Relaxed surfaces of Si3Fe7Cu6 (P4/mmm)

Miller indices refer to the conventional cell with roughly a = 4.0 Å, c = 11.4 Å. A slab's termination, or an adsorbate's site, needn't be the most stable one. Unless it was free, the lattice is the bulk crystal's, which may come from another functional.

A (001) slab (12 Cu, 14 Fe and 6 Si atoms, net moment 0.1 μB), relaxed in RPBE with the first 26 atoms held:
32
Lattice="3.9918 0 0 0 3.9918 0 0 0 36.6331" pbc="T T F"
Fe 0 0 5.803
Si 1.996 1.996 5.904
Fe 1.996 0 7.201
Fe 0 1.996 7.201
Si 0 0 8.664
Fe 1.996 1.996 8.652
Fe 1.996 0 10.116
Fe 0 1.996 10.116
Fe 0 0 11.503
Si 1.996 1.996 11.487
Cu 1.996 0 13.065
Cu 0 1.996 13.065
Cu 0 0 14.675
Cu 1.996 1.996 14.675
Cu 1.996 0 16.285
Cu 0 1.996 16.285
Fe 0 0 17.848
Si 1.996 1.996 17.864
Fe 1.996 0 19.234
Fe 0 1.996 19.234
Si 0 0 20.689
Fe 1.996 1.996 20.689
Fe 1.996 0 22.144
Fe 0 1.996 22.144
Fe 0 0 23.531
Si 1.996 1.996 23.515
Cu 1.996 0 25.079
Cu 0 1.996 25.079
Cu 0 0 26.694
Cu 1.996 1.996 26.715
Cu 1.996 0 28.237
Cu 0 1.996 28.237

A (001) slab with H added as an adsorbate (24 Cu, 28 Fe, 1 H and 12 Si atoms), relaxed in RPBE with the first 52 atoms held:
65
Lattice="3.9918 3.9918 0 -3.9918 3.9918 0 0 0 36.6331" pbc="T T F"
Cu 0 1.996 5.883
Cu -1.996 3.992 5.883
Cu 1.996 3.992 5.883
Cu 0 5.988 5.883
Cu 0 0 7.426
Cu -1.996 1.996 7.405
Cu 1.996 1.996 7.405
Cu 0 3.992 7.426
Cu 0 1.996 9.04
Cu -1.996 3.992 9.04
Cu 1.996 3.992 9.04
Cu 0 5.988 9.04
Fe 0 0 10.602
Si -1.996 1.996 10.618
Si 1.996 1.996 10.618
Fe 0 3.992 10.602
Fe 0 1.996 11.989
Fe -1.996 3.992 11.989
Fe 1.996 3.992 11.989
Fe 0 5.988 11.989
Si 0 0 13.444
Fe -1.996 1.996 13.444
Fe 1.996 1.996 13.444
Si 0 3.992 13.444
Fe 0 1.996 14.899
Fe -1.996 3.992 14.899
Fe 1.996 3.992 14.899
Fe 0 5.988 14.899
Fe 0 0 16.285
Si -1.996 1.996 16.269
Si 1.996 1.996 16.269
Fe 0 3.992 16.285
Cu 0 1.996 17.848
Cu -1.996 3.992 17.848
Cu 1.996 3.992 17.848
Cu 0 5.988 17.848
Cu 0 0 19.458
Cu -1.996 1.996 19.458
Cu 1.996 1.996 19.458
Cu 0 3.992 19.458
Cu 0 1.996 21.068
Cu -1.996 3.992 21.068
Cu 1.996 3.992 21.068
Cu 0 5.988 21.068
Fe 0 0 22.63
Si -1.996 1.996 22.646
Si 1.996 1.996 22.646
Fe 0 3.992 22.63
Fe 0 1.996 24.017
Fe -1.996 3.992 24.017
Fe 1.996 3.992 24.017
Fe 0 5.988 24.017
Si 0 0 25.463
Fe -1.996 1.996 25.485
Fe 1.996 1.996 25.457
Si 0 3.992 25.463
Fe 0.022 1.996 26.929
Fe -1.996 4.014 26.929
Fe 1.996 3.97 26.929
Fe -0.022 5.988 26.929
Si -1.996 1.996 28.201
Fe 0 0 28.302
Si 1.996 1.996 28.303
Fe 0 3.992 28.302
H 1.996 1.997 29.83

A (001) slab with CH3 added as an adsorbate (1 C, 24 Cu, 28 Fe, 3 H and 12 Si atoms, net moment 0.1 μB), relaxed in RPBE with the first 52 atoms held:
68
Lattice="3.9918 3.9918 0 -3.9918 3.9918 0 0 0 36.6331" pbc="T T F"
Cu 0 1.996 5.883
Cu -1.996 3.992 5.883
Cu 1.996 3.992 5.883
Cu 0 5.988 5.883
Cu 0 0 7.426
Cu -1.996 1.996 7.405
Cu 1.996 1.996 7.405
Cu 0 3.992 7.426
Cu 0 1.996 9.04
Cu -1.996 3.992 9.04
Cu 1.996 3.992 9.04
Cu 0 5.988 9.04
Fe 0 0 10.602
Si -1.996 1.996 10.618
Si 1.996 1.996 10.618
Fe 0 3.992 10.602
Fe 0 1.996 11.989
Fe -1.996 3.992 11.989
Fe 1.996 3.992 11.989
Fe 0 5.988 11.989
Si 0 0 13.444
Fe -1.996 1.996 13.444
Fe 1.996 1.996 13.444
Si 0 3.992 13.444
Fe 0 1.996 14.899
Fe -1.996 3.992 14.899
Fe 1.996 3.992 14.899
Fe 0 5.988 14.899
Fe 0 0 16.285
Si -1.996 1.996 16.269
Si 1.996 1.996 16.269
Fe 0 3.992 16.285
Cu 0 1.996 17.848
Cu -1.996 3.992 17.848
Cu 1.996 3.992 17.848
Cu 0 5.988 17.848
Cu 0 0 19.458
Cu -1.996 1.996 19.458
Cu 1.996 1.996 19.458
Cu 0 3.992 19.458
Cu 0 1.996 21.068
Cu -1.996 3.992 21.068
Cu 1.996 3.992 21.068
Cu 0 5.988 21.068
Fe 0 0 22.63
Si -1.996 1.996 22.646
Si 1.996 1.996 22.646
Fe 0 3.992 22.63
Fe 0 1.996 24.017
Fe -1.996 3.992 24.017
Fe 1.996 3.992 24.017
Fe 0 5.988 24.017
Si 0 0 25.463
Fe -1.996 1.996 25.487
Fe 1.996 1.996 25.454
Si 0 3.992 25.463
Fe 0.028 1.996 26.933
Fe -1.996 4.019 26.933
Fe 1.996 3.965 26.932
Fe -0.027 5.988 26.932
Si -1.996 1.996 28.2
Fe 0.001 0.002 28.282
Si 1.997 1.998 28.345
Fe 0.003 3.995 28.282
C 2.005 2.008 30.299
H 1.027 2.319 30.7
H -1.769 4.997 30.7
H -1.227 6.691 30.698

A (001) slab (24 Cu, 28 Fe and 12 Si atoms), relaxed in RPBE with the first 52 atoms held:
64
Lattice="3.9918 3.9918 0 -3.9918 3.9918 0 0 0 36.6331" pbc="T T F"
Cu 0 1.996 5.883
Cu -1.996 3.992 5.883
Cu 1.996 3.992 5.883
Cu 0 5.988 5.883
Cu 0 0 7.426
Cu -1.996 1.996 7.405
Cu 1.996 1.996 7.405
Cu 0 3.992 7.426
Cu 0 1.996 9.04
Cu -1.996 3.992 9.04
Cu 1.996 3.992 9.04
Cu 0 5.988 9.04
Fe 0 0 10.602
Si -1.996 1.996 10.618
Si 1.996 1.996 10.618
Fe 0 3.992 10.602
Fe 0 1.996 11.989
Fe -1.996 3.992 11.989
Fe 1.996 3.992 11.989
Fe 0 5.988 11.989
Si 0 0 13.444
Fe -1.996 1.996 13.444
Fe 1.996 1.996 13.444
Si 0 3.992 13.444
Fe 0 1.996 14.899
Fe -1.996 3.992 14.899
Fe 1.996 3.992 14.899
Fe 0 5.988 14.899
Fe 0 0 16.285
Si -1.996 1.996 16.269
Si 1.996 1.996 16.269
Fe 0 3.992 16.285
Cu 0 1.996 17.848
Cu -1.996 3.992 17.848
Cu 1.996 3.992 17.848
Cu 0 5.988 17.848
Cu 0 0 19.458
Cu -1.996 1.996 19.458
Cu 1.996 1.996 19.458
Cu 0 3.992 19.458
Cu 0 1.996 21.068
Cu -1.996 3.992 21.068
Cu 1.996 3.992 21.068
Cu 0 5.988 21.068
Fe 0 0 22.63
Si -1.996 1.996 22.646
Si 1.996 1.996 22.646
Fe 0 3.992 22.63
Fe 0 1.996 24.017
Fe -1.996 3.992 24.017
Fe 1.996 3.992 24.017
Fe 0 5.988 24.017
Si 0 0 25.467
Fe -1.996 1.996 25.48
Fe 1.996 1.996 25.48
Si 0 3.992 25.467
Fe 0 1.996 26.934
Fe -1.996 3.992 26.934
Fe 1.996 3.992 26.934
Fe 0 5.988 26.934
Si -1.996 1.996 28.222
Si 1.996 1.996 28.224
Fe 0 0 28.33
Fe 0 3.992 28.33
